Relaxed point defects in In5AlGa2As8 (I-4m2)

Each is one defect in a periodic cell, named by the atoms that it adds and removes. Nearby atoms may have rearranged, and its site needn't be the most stable one. Unless it was free, the lattice is the bulk crystal's, which may come from another functional.

One As vacancy (Al4As31Ga8In20, charge -3), relaxed in r2SCAN:
63
Lattice="-8.3995 -8.3995 0 8.3995 -8.3995 0 0 0 11.9092" pbc="T T T"
Ga -4.726 -8.388 0.068
In -0.081 -8.401 0.083
Ga 4.244 -8.392 0.092
In -7.683 -8.421 0.322
As -2.409 -8.394 1.301
As 6.408 -8.399 1.275
As 2.107 -12.838 1.425
As -2.109 -12.605 1.363
As 2.158 -8.397 1.446
As -2.109 -4.188 1.361
As 2.104 -3.956 1.423
In -2.153 -10.443 2.918
In 6.316 -10.425 2.923
In -6.374 -9.903 2.899
In -6.333 -6.877 2.914
In 6.321 -6.37 2.922
In -2.144 -6.347 2.918
In 2.088 -10.597 2.957
In 2.093 -6.196 2.955
As -0.038 -10.497 4.539
As -4.262 -10.39 4.489
As 4.202 -10.404 4.502
As -4.239 -6.398 4.506
As 4.207 -6.389 4.5
As -0.032 -6.297 4.538
As -0.005 -14.737 4.583
As -0.017 -2.053 4.592
In -4.181 -12.586 5.92
Ga -0.009 -12.605 5.905
Al -0.012 -8.397 5.922
In -4.181 -4.203 5.927
Ga -0.009 -4.188 5.904
Ga -4.194 -8.399 5.951
Ga 4.184 -8.396 5.952
Al 8.347 -8.393 5.999
As 2.002 -12.566 7.333
As -6.316 -8.395 7.338
As -2.084 -8.398 7.327
As 2.073 -8.397 7.314
As 2.004 -4.227 7.33
As -1.999 -12.628 7.371
As 6.255 -8.394 7.382
As -1.997 -4.166 7.37
In 2.111 -14.65 8.929
In -2.07 -10.519 8.932
In 2.122 -10.495 8.946
In -2.069 -6.274 8.929
In 2.122 -6.297 8.944
In 2.113 -2.144 8.925
In -2.047 -14.701 9.019
In -2.055 -2.092 9.011
As 0.027 -10.593 10.516
As -4.171 -10.52 10.499
As -4.169 -6.265 10.495
As 0.026 -6.21 10.514
As 0.056 -2.1 10.545
As 0.063 -14.712 10.562
As 4.198 -10.491 10.581
As 4.198 -6.294 10.579
Ga 0.025 -12.658 11.902
Al -4.215 -12.558 11.889
Al -4.213 -4.231 11.887
Ga 0.026 -4.144 11.899

One As vacancy (Al4As31Ga8In20, charge +1), relaxed in r2SCAN:
63
Lattice="-8.3995 -8.3995 0 8.3995 -8.3995 0 0 0 11.9092" pbc="T T T"
Al -4.188 -12.589 0.016
Ga 4.258 -8.397 0.011
Al -4.188 -4.204 0.017
In -8.061 -8.398 0.469
As 2.088 -12.677 1.356
As -2.1 -12.61 1.362
As -2.114 -8.397 1.448
As -2.1 -4.182 1.362
As 2.088 -4.116 1.356
As 2.238 -8.396 1.455
As 6.263 -8.398 1.458
In -6.47 -10.281 2.831
In -6.469 -6.513 2.83
In 2.083 -10.553 2.99
In -2.124 -10.539 2.977
In 6.246 -10.498 2.996
In -2.123 -6.255 2.976
In 6.247 -6.296 2.994
In 2.084 -6.239 2.989
As -4.308 -10.369 4.415
As -4.307 -6.423 4.414
As -0.051 -14.719 4.585
As -0.025 -10.504 4.58
As 4.162 -10.419 4.556
As 4.163 -6.374 4.554
As -0.024 -6.289 4.579
As -0.051 -2.076 4.587
In 4.144 -12.641 5.933
Ga -4.232 -8.395 5.892
Al -0.017 -8.397 5.935
In 4.144 -4.154 5.932
Ga -0.005 -12.598 5.952
Ga 4.165 -8.396 5.983
Al 8.335 -8.397 5.971
Ga -0.004 -4.197 5.952
As -6.332 -8.397 7.285
As -2.129 -8.396 7.272
As 2.063 -8.397 7.326
As -2.033 -12.647 7.373
As 1.982 -12.619 7.405
As 6.266 -8.396 7.36
As 1.983 -4.176 7.405
As -2.033 -4.146 7.373
In -2.048 -10.502 8.865
In 2.133 -10.493 8.931
In -6.335 -10.449 8.929
In -6.335 -6.346 8.931
In -2.048 -6.289 8.867
In 2.133 -6.302 8.932
In -2.052 -14.739 9.018
In -2.053 -2.053 9.017
As 0.016 -10.593 10.471
As -4.182 -10.521 10.483
As -4.182 -6.273 10.484
As 0.016 -6.2 10.472
As 0.072 -14.725 10.627
As 4.206 -10.508 10.566
As 4.206 -6.286 10.566
As 0.072 -2.068 10.626
Ga -3.737 -8.397 11.588
Ga 0.003 -12.614 11.89
In 0.086 -8.397 11.895
Ga 0.003 -4.178 11.89

One As vacancy (Al4As31Ga8In20, charge -1), loosely relaxed in r2SCAN:
63
Lattice="-8.3995 -8.3995 0 8.3995 -8.3995 0 0 0 11.9092" pbc="T T T"
Ga 4.167 -8.392 0.003
Ga -4.155 -8.369 0.217
In -8.184 -8.461 0.451
As 2.092 -12.74 1.362
As -2.117 -12.605 1.372
As 6.142 -8.398 1.41
As -2.113 -4.189 1.369
As 2.085 -4.047 1.355
As -2.076 -8.395 1.479
As 2.182 -8.395 1.455
In -6.39 -9.995 2.611
In -6.257 -6.75 2.676
In 2.091 -10.578 2.979
In -2.126 -10.518 3.007
In 6.279 -10.473 2.98
In -2.099 -6.273 3.006
In 6.291 -6.324 2.979
In 2.101 -6.206 2.973
As -4.344 -10.369 4.397
As 0.072 -14.763 4.487
As 4.179 -10.427 4.547
As -4.273 -6.401 4.457
As 4.188 -6.358 4.543
As 0.043 -2.033 4.504
As -0.007 -10.517 4.589
As 0.01 -6.277 4.591
Ga 0.035 -12.642 5.914
In -4.219 -12.534 5.922
Ga -4.219 -8.406 5.893
Al -0.003 -8.397 5.943
Al 8.378 -8.395 5.938
Ga 0.039 -4.153 5.916
Ga 4.18 -8.392 5.957
In -4.215 -4.231 5.951
As -6.316 -8.398 7.314
As -2.118 -8.404 7.29
As 2.078 -8.398 7.326
As 6.282 -8.391 7.327
As -2.008 -12.631 7.361
As 1.999 -12.636 7.402
As -2.002 -4.168 7.361
As 2.01 -4.16 7.393
In -2.095 -10.494 8.917
In 2.113 -10.509 8.926
In -2.089 -6.305 8.909
In 2.12 -6.284 8.92
In -2.046 -14.726 8.993
In -6.305 -10.462 8.977
In -6.307 -6.339 8.982
In -2.064 -2.073 8.97
As 0.003 -10.61 10.481
As 4.195 -10.505 10.544
As 4.198 -6.278 10.545
As 0.008 -6.207 10.473
As 0.039 -14.751 10.613
As -4.194 -10.435 10.594
As -4.184 -6.332 10.576
As 0.015 -2.091 10.564
Ga -0.013 -12.653 11.895
Al -4.209 -12.567 11.902
In 0.045 -8.404 11.897
Al -4.205 -4.214 11.901
Ga -0.013 -4.163 11.88

One As vacancy (Al4As31Ga8In20, charge -2, atomic moments summing to 0.6 μB), relaxed in r2SCAN:
63
Lattice="-8.3995 -8.3995 0 8.3995 -8.3995 0 0 0 11.9092" pbc="T T T"
Ga 0.025 -12.651 0.004
Al -4.228 -12.563 0.007
Al -4.227 -4.229 0.008
Ga 0.025 -4.146 0.003
In -0.075 -8.399 0.066
Ga 4.286 -8.397 0.074
In -7.66 -8.403 0.187
As -2.435 -8.397 1.296
As 6.467 -8.398 1.3
As 2.098 -12.842 1.441
As -2.112 -12.601 1.364
As 2.184 -8.397 1.447
As -2.111 -4.192 1.364
As 2.098 -3.949 1.441
In -2.146 -10.447 2.922
In 6.333 -10.441 2.932
In 6.335 -6.353 2.931
In -2.142 -6.346 2.92
In 2.096 -10.596 2.963
In -6.34 -9.926 2.956
In -6.331 -6.855 2.964
In 2.098 -6.196 2.962
As -0.032 -10.486 4.542
As -4.231 -10.394 4.519
As 4.214 -10.402 4.498
As -4.223 -6.399 4.523
As 4.216 -6.394 4.497
As -0.03 -6.305 4.541
As -0.01 -14.726 4.601
As -0.012 -2.066 4.602
In -4.188 -12.6 5.929
Ga -0.016 -12.588 5.914
Al -0.011 -8.396 5.931
In -4.188 -4.194 5.932
Ga -0.014 -4.204 5.915
Ga -4.19 -8.398 5.967
Ga 4.182 -8.397 5.95
Al 8.341 -8.397 5.996
As 1.998 -12.548 7.335
As -6.323 -8.398 7.329
As -2.084 -8.397 7.339
As 2.075 -8.398 7.317
As 2 -4.246 7.335
As -2.01 -12.617 7.383
As 6.251 -8.395 7.374
As -2.008 -4.174 7.384
In 2.079 -14.647 8.894
In -2.071 -10.504 8.944
In -2.07 -6.288 8.943
In 2.08 -2.148 8.895
In -2.072 -14.703 9
In 2.119 -10.484 8.954
In 2.118 -6.312 8.953
In -2.073 -2.088 8.999
As 0.044 -14.677 10.53
As 0.022 -10.593 10.522
As -4.211 -10.542 10.476
As -4.21 -6.248 10.474
As 0.021 -6.205 10.522
As 0.043 -2.122 10.528
As 4.198 -10.503 10.585
As 4.197 -6.29 10.585
Ga -4.672 -8.393 11.824

One Ga vacancy (Al4As32Ga7In20, charge -3), relaxed in r2SCAN:
63
Lattice="-8.3995 -8.3995 0 8.3995 -8.3995 0 0 0 11.9092" pbc="T T T"
Ga -4.202 -8.4 0.002
Ga 4.198 -8.394 0.002
Ga -0.031 -4.197 0.007
Al -4.189 -12.597 0.103
Al 4.114 -12.597 0.051
As 1.924 -12.596 1.185
As -2.059 -12.596 1.281
As -6.227 -8.387 1.426
As -2.17 -8.418 1.415
As 2.173 -8.406 1.426
As 6.23 -8.376 1.415
As -2.136 -4.197 1.352
As 2.05 -4.196 1.374
In -2.125 -14.598 2.921
In 2.112 -14.576 2.88
In -2.125 -10.595 2.921
In 2.111 -10.616 2.88
In -6.283 -10.49 2.978
In 6.294 -10.489 2.959
In -2.105 -6.305 2.959
In 2.118 -6.303 2.978
As 0.003 -14.689 4.543
As 0.002 -10.505 4.543
As 4.176 -10.407 4.511
As -4.223 -6.387 4.511
As -4.188 -10.405 4.552
As 4.212 -6.389 4.552
As -0.002 -6.302 4.579
As -0.003 -2.093 4.58
Al -0.014 -16.775 5.934
Al -0.014 -8.419 5.934
In -4.155 -12.597 5.996
Ga -0.002 -12.597 5.952
In 4.172 -12.596 5.953
Ga -4.212 -8.389 5.96
Ga 4.188 -8.405 5.96
Ga -0.004 -4.198 5.96
As -6.32 -8.393 7.316
As -2.104 -8.418 7.324
As 2.079 -8.401 7.316
As 6.296 -8.375 7.324
As -1.981 -12.596 7.441
As 2.002 -12.597 7.408
As -2.026 -4.197 7.385
As 2.017 -4.198 7.39
In 6.301 -10.474 8.941
In -2.099 -6.319 8.941
In -1.937 -14.722 9.033
In 2.001 -14.727 8.992
In -6.252 -10.482 8.954
In -1.936 -10.471 9.033
In 2.001 -10.466 8.992
In 2.147 -6.313 8.954
As 4.192 -10.503 10.532
As -4.208 -6.291 10.531
As 0.014 -6.207 10.485
As 0.014 -2.187 10.485
As -4.153 -10.518 10.556
As 4.246 -6.276 10.555
As 0.055 -14.412 10.662
As 0.055 -10.781 10.663
In 0.009 -16.716 11.818
In 0.008 -8.476 11.818

One Ga vacancy (Al4As32Ga7In20, charge -2, atomic moments summing to 0.6 μB), relaxed in r2SCAN:
63
Lattice="-8.3995 -8.3995 0 8.3995 -8.3995 0 0 0 11.9092" pbc="T T T"
Ga -0.037 -4.197 0.024
Al -4.194 -12.597 0.106
Al 4.113 -12.597 0.055
As 1.904 -12.596 1.16
As -2.054 -12.596 1.266
As -6.21 -8.378 1.435
As -2.18 -8.428 1.423
As 2.19 -8.415 1.436
As 6.22 -8.366 1.423
As -2.139 -4.197 1.356
As 2.047 -4.197 1.373
In -2.128 -14.588 2.932
In 2.112 -14.561 2.887
In -2.129 -10.606 2.932
In 2.112 -10.631 2.887
In -6.289 -10.494 2.985
In 6.301 -10.489 2.964
In -2.099 -6.305 2.965
In 2.111 -6.299 2.986
As 0.002 -14.685 4.539
As 0.002 -10.509 4.539
As 4.182 -10.404 4.507
As -4.217 -6.389 4.507
As -4.195 -10.404 4.553
As 4.205 -6.389 4.554
As -0.002 -6.304 4.585
As -0.002 -2.091 4.585
Al -0.016 -16.769 5.933
Ga -0.003 -12.597 5.945
In 4.196 -12.596 5.94
Al -0.016 -8.425 5.933
In -4.173 -12.596 5.992
Ga -4.215 -8.386 5.963
Ga 4.186 -8.408 5.964
Ga -0.003 -4.198 5.962
As -6.327 -8.392 7.32
As -2.102 -8.418 7.324
As 2.073 -8.401 7.32
As 6.297 -8.375 7.325
As -1.99 -12.596 7.42
As 2.017 -12.596 7.378
As -2.017 -4.197 7.389
As 2.011 -4.198 7.396
In 6.303 -10.473 8.941
In -2.098 -6.321 8.941
In -1.974 -14.705 9.013
In 2.042 -14.705 8.972
In -6.254 -10.479 8.956
In -1.974 -10.488 9.013
In 2.044 -10.489 8.972
In 2.146 -6.315 8.957
As 4.203 -10.505 10.537
As -4.197 -6.289 10.537
As 0.014 -6.224 10.488
As 0.014 -2.17 10.489
As 0.056 -14.423 10.616
As 0.057 -10.769 10.616
As -4.161 -10.521 10.559
As 4.238 -6.273 10.559
In 0.012 -16.712 11.881
In 0.012 -8.48 11.881
Ga -4.199 -8.401 11.903
Ga 4.2 -8.393 11.903

One Al vacancy (Al3As32Ga8In20, charge -3), relaxed in r2SCAN:
63
Lattice="-8.3995 -8.3995 0 8.3995 -8.3995 0 0 0 11.9092" pbc="T T T"
Ga -4.235 -8.401 0.003
In 0.004 -8.401 0.009
Ga 4.238 -8.401 0.029
In 0.001 -0.002 0.003
As -2.116 -12.614 1.356
As 2.097 -12.599 1.351
As -2.204 -8.401 1.419
As 2.201 -8.401 1.437
As -2.116 -4.187 1.355
As 2.097 -4.202 1.351
As -6.223 -8.401 1.474
As 6.234 -8.401 1.487
In 2.016 -14.657 3.035
In -2.095 -10.516 2.976
In 2.148 -10.517 2.995
In -2.096 -6.285 2.976
In 2.148 -6.284 2.994
In 2.017 -2.144 3.036
In -1.955 -14.669 3.063
In -1.954 -2.132 3.064
As -4.201 -10.405 4.522
As 4.246 -10.395 4.545
As -4.201 -6.397 4.522
As 4.246 -6.407 4.545
As 0.016 -10.466 4.568
As 0.016 -6.334 4.568
As 0.046 -14.788 4.734
As 0.046 -2.013 4.734
Ga 0.002 -12.619 5.862
Ga 0.002 -4.182 5.862
Ga -4.292 -8.401 6.021
Al -0.026 -8.4 5.952
In -4.198 -4.202 5.963
In 4.202 -4.201 5.963
Ga 4.226 -8.401 6.066
As -6.495 -8.4 7.134
As 6.391 -8.401 7.2
As -2.119 -8.401 7.309
As 2.046 -8.4 7.329
As -1.992 -12.613 7.379
As 1.992 -12.606 7.379
As -1.993 -4.188 7.38
As 1.992 -4.195 7.378
In -6.283 -10.382 8.833
In -6.282 -6.418 8.833
In -2.113 -10.502 8.919
In 2.126 -10.507 8.931
In 6.281 -10.396 8.866
In 6.282 -6.406 8.867
In -2.112 -6.299 8.919
In 2.126 -6.293 8.932
As 0.007 -14.625 10.439
As 0.006 -2.177 10.438
As 0 -10.589 10.476
As -4.223 -10.501 10.526
As -4.222 -6.3 10.526
As 0.001 -6.213 10.476
As 4.219 -10.502 10.554
As 4.219 -6.299 10.554
Ga -0.011 -12.621 11.888
Al 4.191 -12.605 11.897
Ga -0.01 -4.18 11.888
Al 4.19 -4.196 11.897

One In vacancy (Al4As32Ga8In19, charge -3), relaxed in r2SCAN:
63
Lattice="-8.3995 -8.3995 0 8.3995 -8.3995 0 0 0 11.9092" pbc="T T T"
In -0.018 -8.4 0.013
Ga -4.375 -8.401 0.068
Ga 4.306 -8.401 0.122
As -6.618 -8.401 1.121
As 6.5 -8.401 1.211
As -2.1 -12.615 1.354
As 2.086 -12.611 1.364
As -2.248 -8.4 1.401
As 2.183 -8.4 1.439
As -2.101 -4.186 1.355
As 2.085 -4.19 1.364
In -6.329 -10.359 2.843
In -6.329 -6.443 2.844
In 6.317 -10.383 2.88
In 6.318 -6.418 2.88
In -2.114 -10.511 2.957
In 2.121 -10.521 2.98
In -2.114 -6.289 2.958
In 2.12 -6.279 2.981
As -4.248 -10.405 4.493
As 4.236 -10.409 4.526
As -4.249 -6.397 4.493
As 4.236 -6.392 4.525
As 0.005 -14.711 4.554
As -0.005 -10.501 4.577
As -0.005 -6.3 4.578
As 0.005 -2.09 4.553
Ga -0.005 -12.619 5.946
Ga -0.005 -4.182 5.945
In -4.195 -12.59 5.952
Ga -4.251 -8.401 5.951
Al -0.014 -8.401 5.951
Ga 4.228 -8.4 5.976
Al 8.385 -8.4 5.952
In -4.193 -4.212 5.951
As -2.123 -8.4 7.315
As 2.093 -8.401 7.323
As -2.008 -12.627 7.401
As 2.008 -12.609 7.382
As -6.334 -8.401 7.359
As 6.318 -8.401 7.379
As -2.007 -4.175 7.401
As 2.006 -4.193 7.383
In -2.104 -10.502 8.942
In -2.105 -6.299 8.944
In 1.992 -14.692 9.018
In 2.154 -10.502 8.954
In 2.154 -6.299 8.954
In 1.993 -2.11 9.018
In -1.93 -14.706 9.056
In -1.929 -2.096 9.056
As 0.015 -10.586 10.481
As -4.212 -10.497 10.539
As -4.212 -6.304 10.539
As 0.015 -6.214 10.481
As 4.251 -10.487 10.559
As 4.25 -6.314 10.56
As 0.055 -14.873 10.737
As 0.056 -1.927 10.737
Ga 0 -12.69 11.819
Ga -0.001 -4.11 11.818
Al 4.191 -12.598 11.905
Al 4.191 -4.203 11.906

One In vacancy (Al4As32Ga8In19, charge -2, atomic moments summing to 0.6 μB), relaxed in r2SCAN:
63
Lattice="-8.3995 -8.3995 0 8.3995 -8.3995 0 0 0 11.9092" pbc="T T T"
In -0.021 -8.4 0.022
Ga -4.377 -8.4 0.069
Ga 4.299 -8.401 0.121
As -6.645 -8.402 1.073
As 6.507 -8.402 1.181
As -2.111 -12.62 1.368
As 2.098 -12.62 1.377
As -2.251 -8.401 1.399
As 2.18 -8.4 1.438
As -2.113 -4.181 1.37
As 2.099 -4.182 1.379
In -6.331 -10.34 2.846
In -6.331 -6.462 2.845
In 6.318 -10.371 2.886
In 6.32 -6.43 2.885
In -2.11 -10.507 2.966
In 2.116 -10.518 2.989
In -2.11 -6.295 2.966
In 2.116 -6.283 2.99
As 0.006 -14.718 4.549
As -4.247 -10.403 4.488
As 4.234 -10.404 4.523
As -4.248 -6.398 4.489
As 4.235 -6.397 4.523
As 0.006 -2.083 4.549
As -0.006 -10.504 4.583
As -0.006 -6.298 4.584
In -4.195 -12.588 5.948
Ga -0.006 -12.623 5.944
Ga -4.231 -8.4 5.943
Al 8.384 -8.4 5.95
In -4.194 -4.212 5.949
Ga -0.006 -4.177 5.943
Al -0.013 -8.401 5.954
Ga 4.213 -8.4 5.977
As -6.32 -8.4 7.338
As -2.116 -8.4 7.318
As 2.087 -8.4 7.33
As -2.006 -12.629 7.401
As 2.004 -12.608 7.382
As 6.309 -8.4 7.365
As -2.005 -4.172 7.401
As 2.003 -4.192 7.383
In -2.1 -10.504 8.942
In -2.1 -6.297 8.943
In -1.967 -14.719 9.041
In 2.038 -14.708 8.999
In 2.149 -10.505 8.957
In 2.15 -6.296 8.958
In -1.969 -2.081 9.04
In 2.041 -2.091 9
As 0.014 -10.603 10.489
As -4.197 -10.494 10.545
As -4.198 -6.307 10.544
As 0.014 -6.196 10.49
As 4.24 -10.484 10.564
As 4.242 -6.318 10.564
As 0.06 -14.826 10.69
As 0.06 -1.977 10.689
Ga -0.001 -12.677 11.888
Al 4.191 -12.598 11.9
Al 4.192 -4.203 11.9
Ga -0.002 -4.124 11.893

One interstitial As atom (Al4As33Ga8In20, charge +1), relaxed in r2SCAN:
65
Lattice="-8.3995 -8.3995 0 8.3995 -8.3995 0 0 0 11.9092" pbc="T T T"
Al 4.181 -12.581 0.03
Ga -4.238 -8.399 0.033
In 0.004 -8.368 0.014
Ga 4.173 -8.38 0.02
Al 4.128 -4.179 0.007
Ga -0.045 -4.228 0.06
In 0.008 -0.034 0.062
As -2.12 -12.675 1.281
As 2.052 -12.522 1.317
As -2.201 -8.408 1.424
As 6.191 -8.416 1.438
As -2.154 -4.248 1.441
As 2.06 -4.133 1.415
As -6.211 -8.371 1.496
As 2.171 -8.363 1.453
In -1.862 -10.602 2.793
In 2.017 -14.564 2.912
In 2.136 -10.48 2.98
In 6.264 -6.302 2.972
In 2.06 -6.243 2.977
In -2.074 -2.115 2.988
In -6.254 -10.442 3.106
In -2.119 -6.371 3.051
As -3.927 -10.82 4.314
As 4.219 -10.438 4.532
As 4.159 -6.486 4.515
As -0.062 -14.662 4.589
As 0.052 -10.496 4.591
As -4.355 -6.281 4.577
As -0.016 -6.298 4.63
As -0.019 -2.072 4.645
As -5.662 -8.205 5.498
Ga -3.539 -9.062 5.91
Ga -0.043 -12.589 5.961
Ga 4.101 -8.453 5.958
Al 0.092 -8.409 5.957
Al 8.137 -8.345 5.987
In 4.238 -4.386 6.001
Ga -0.033 -4.185 5.979
In 4.169 -12.533 6.054
As -2.008 -12.628 7.44
As 1.956 -12.503 7.409
As 2.09 -8.351 7.362
As 6.114 -8.399 7.355
As -2.024 -4.181 7.424
As 2.015 -4.126 7.355
As -1.866 -8.441 7.462
As -6.828 -8.213 7.634
In 2.107 -6.223 8.93
In -2.072 -10.567 9.031
In 6.28 -10.468 8.977
In 2.097 -10.423 8.983
In -2.127 -6.259 8.981
In 6.274 -6.333 8.986
In 2.064 -2.066 8.973
In 2.074 -14.487 9.065
As -0.032 -14.644 10.541
As 0.014 -10.584 10.547
As -4.223 -10.473 10.548
As 0.004 -6.198 10.489
As -0.029 -2.214 10.538
As 4.192 -10.488 10.578
As -4.204 -6.289 10.585
As 4.166 -6.276 10.567
Ga -0.042 -12.632 11.891

One interstitial As atom (Al4As33Ga8In20, charge +3), relaxed in r2SCAN:
65
Lattice="-8.3995 -8.3995 0 8.3995 -8.3995 0 0 0 11.9092" pbc="T T T"
As -2.118 -12.644 1.328
As 2.087 -12.551 1.33
As -2.119 -4.161 1.328
As 2.086 -4.248 1.328
As -6.22 -8.395 1.4
As -2.186 -8.403 1.396
As 2.217 -8.4 1.453
As 6.171 -8.405 1.455
In -2.088 -14.696 2.975
In 1.983 -14.561 2.973
In -1.958 -10.639 2.977
In 2.118 -10.504 2.982
As -4.184 -8.416 2.991
In 2.115 -6.295 2.981
In -1.964 -6.171 2.976
In 1.974 -2.24 2.97
In -2.094 -2.111 2.978
As -4.218 -10.442 4.544
As 4.21 -10.391 4.522
As -4.214 -6.365 4.543
As 4.212 -6.415 4.515
As -0.033 -14.697 4.614
As 0.052 -10.499 4.619
As 0.05 -6.3 4.617
As -0.036 -2.101 4.614
Ga -0.001 -12.6 5.96
Al 0.002 -8.399 5.964
Ga 4.188 -8.401 5.975
Al 8.37 -8.398 5.962
Ga -0.003 -4.2 5.958
In 4.199 -12.457 6.059
Ga -4.225 -8.398 6.099
In 4.202 -4.36 6.063
As -6.352 -8.401 7.344
As -2.085 -8.4 7.334
As 2.088 -8.4 7.323
As 6.287 -8.399 7.326
As -1.986 -12.592 7.399
As 1.992 -12.614 7.396
As -1.988 -4.208 7.397
As 1.992 -4.19 7.393
In -6.281 -10.489 8.934
In -2.091 -10.488 8.93
In 2.127 -10.486 8.929
In 6.306 -10.481 8.938
In -6.283 -6.315 8.937
In -2.088 -6.312 8.929
In 2.127 -6.315 8.931
In 6.31 -6.319 8.942
As 0.028 -14.601 10.488
As 0.005 -10.606 10.472
As -4.188 -10.526 10.514
As 4.211 -10.494 10.536
As -4.186 -6.27 10.511
As 4.212 -6.303 10.537
As 0.005 -6.206 10.474
As 0.026 -2.21 10.481
Ga -4.205 -8.396 11.758
In 0.152 -8.408 11.82
In 8.248 -8.409 11.839
Ga -0.014 -12.602 11.905
Al 4.185 -12.586 11.886
Ga 4.197 -8.399 11.89
Ga -0.017 -4.206 11.903
Al 4.185 -4.212 11.886

One interstitial As atom (Al4As33Ga8In20, charge -1), loosely relaxed in r2SCAN:
65
Lattice="-8.3995 -8.3995 0 8.3995 -8.3995 0 0 0 11.9092" pbc="T T T"
Ga -0.13 -12.629 0.014
In 0.026 -8.493 0.001
Ga -4.234 -8.425 0.009
In -0.04 -0.055 0.006
Al -4.191 -4.216 0.051
As -1.811 -3.348 0.522
As 1.946 -12.615 1.289
As -2.179 -12.594 1.391
As -2.186 -8.459 1.403
As -6.241 -8.414 1.437
As 2.174 -4.247 1.397
As 2.183 -8.439 1.455
As 6.174 -8.373 1.459
As -3.273 -4.449 2.346
In -2.114 -14.677 2.988
In 2.101 -14.667 2.962
In 2.106 -10.582 2.981
In -2.101 -10.518 3.006
In 2.124 -6.341 3.004
In -2.097 -2.104 3.016
In 2.093 -2.125 2.978
In -2.077 -6.531 3.131
As -0.014 -14.715 4.588
As -0.004 -10.518 4.601
As -4.219 -10.428 4.553
As 4.171 -10.357 4.594
As -4.268 -6.499 4.624
As 4.202 -6.401 4.567
As 0.037 -6.327 4.633
As 0 -2.132 4.601
In -4.208 -4.221 5.921
Ga -0.026 -12.624 5.966
Ga -4.318 -8.46 6.034
Al -0.049 -8.426 5.974
Ga 4.103 -8.394 6.006
Al 8.338 -8.412 5.956
Ga -0.021 -4.216 5.998
In 4.188 -4.215 5.96
As -2.16 -8.41 7.325
As 2.022 -8.397 7.337
As 6.243 -8.42 7.323
As -2.034 -12.614 7.396
As 2 -12.61 7.376
As -6.385 -8.385 7.365
As -2.043 -4.208 7.405
As 2.01 -4.212 7.391
In -6.285 -10.479 8.899
In -2.129 -10.493 8.931
In 2.057 -10.494 8.914
In 2.132 -6.329 8.924
In 6.301 -6.337 8.925
In 2.096 -14.677 8.985
In 6.258 -10.495 8.973
In -2.105 -6.316 8.955
As 0.046 -6.332 10.45
As 0.041 -2.203 10.427
As -0.035 -14.644 10.506
As -0.045 -10.648 10.465
As -4.217 -10.524 10.545
As 4.102 -10.501 10.528
As 4.208 -6.314 10.543
As -4.187 -6.311 10.58
Ga 0.224 -4.342 11.829
Ga 4.177 -8.415 11.907
Al 4.199 -4.222 11.902

One interstitial As atom (Al4As33Ga8In20, charge -3), relaxed in r2SCAN:
65
Lattice="-8.3995 -8.3995 0 8.3995 -8.3995 0 0 0 11.9092" pbc="T T T"
In 0.034 -8.4 0.027
In -8.314 -8.398 0.148
As -5.895 -8.404 1.219
As -2.107 -12.627 1.365
As 2.072 -12.644 1.365
As -2.169 -8.395 1.367
As 2.203 -8.399 1.428
As 6.096 -8.398 1.353
As -2.103 -4.164 1.369
As 2.073 -4.158 1.368
In -2.131 -10.499 2.939
In -2.13 -6.292 2.943
In 1.953 -14.803 2.989
In 2.133 -10.534 2.97
In 2.125 -6.267 2.976
In 1.948 -2.011 2.999
In -1.902 -14.741 3.063
In -1.886 -2.053 3.075
As -8.216 -8.415 3.263
As -4.249 -10.413 4.489
As -0.012 -10.387 4.541
As 4.247 -10.407 4.513
As -4.25 -6.389 4.489
As -0.016 -6.415 4.549
As 4.242 -6.394 4.513
As 0.024 -14.297 4.877
As 0.028 -2.526 4.9
Al 0.004 -0.021 5.705
In 4.152 -12.603 5.938
Ga -4.222 -8.401 5.93
Al -0.028 -8.404 5.948
Ga 4.164 -8.402 5.947
In 4.148 -4.199 5.938
Ga -0.089 -12.293 6.068
Ga -0.086 -4.523 6.095
As 6.324 -8.406 7.228
As -6.355 -8.404 7.255
As -2.113 -8.404 7.313
As 2.067 -8.402 7.325
As -2.092 -12.535 7.423
As 1.984 -12.523 7.408
As -2.097 -4.274 7.434
As 1.99 -4.286 7.422
In -2.059 -14.721 8.878
In 2.073 -14.699 8.877
In -2.12 -10.479 8.943
In -2.116 -6.335 8.947
In -2.067 -2.084 8.885
In 2.073 -2.105 8.882
In 2.138 -10.474 8.96
In 2.145 -6.337 8.969
As 0.004 -14.636 10.491
As 0.005 -10.563 10.471
As -4.199 -10.531 10.475
As 4.224 -10.504 10.52
As -4.2 -6.253 10.47
As 4.234 -6.287 10.519
As 0.009 -6.236 10.474
As 0.001 -2.162 10.492
Ga -4.073 -8.387 11.695
Ga 4.171 -8.393 11.849
Ga -0.019 -12.586 11.878
Al 4.19 -12.599 11.908
Ga -0.018 -4.209 11.881
Al 4.189 -4.188 11.905
